Relaxed structures: Fm-3m PbS(111) on P-3m1 La2O2S(0001)

2 cells of PbS(111) on 2 of La2O2S(0001), with [10-1] along [11-20]; the film is strained by −3.8% and −3.8% in the plane and +4.7% along its normal. The learned potential PET-MAD placed the film on the substrate, for up to three pairs of terminations. DFT then relaxed up to 6 Å on each side of the interface, with the rest of the substrate held and the rest of the film rigid, and the same atoms of each slab alone.

The strained slab of Fm-3m PbS(111) alone (14 Pb and 14 S atoms), relaxed in r2SCAN+rVV10:
28
Lattice="4.0424 0 0 0 7.0017 0 0 0 38.4" pbc="T T F"
Pb 2.012 3.641 7.002
S 4.033 2.343 8.251
S 2.011 5.77 8.578
Pb 4.033 4.63 10.208
Pb 2.011 1.114 10.258
S 4.033 6.981 11.92
S 2.012 3.429 12.127
Pb 4.033 2.274 13.813
Pb 2.012 5.774 13.813
S 2.012 1.107 15.609
S 4.033 4.607 15.609
Pb 2.012 3.441 17.405
Pb 4.033 6.941 17.405
S 4.033 2.274 19.201
S 2.012 5.774 19.201
Pb 2.012 1.107 20.997
Pb 4.033 4.607 20.997
S 2.012 3.441 22.793
S 4.033 6.941 22.793
Pb 4.033 2.274 24.589
Pb 2.012 5.774 24.589
S 2.014 1.146 26.319
S 4.034 4.551 26.481
Pb 2.016 3.433 28.177
Pb 4.036 6.912 28.226
S 2.015 5.82 29.883
S 4.035 2.162 30.177
Pb 2.016 0.904 31.487
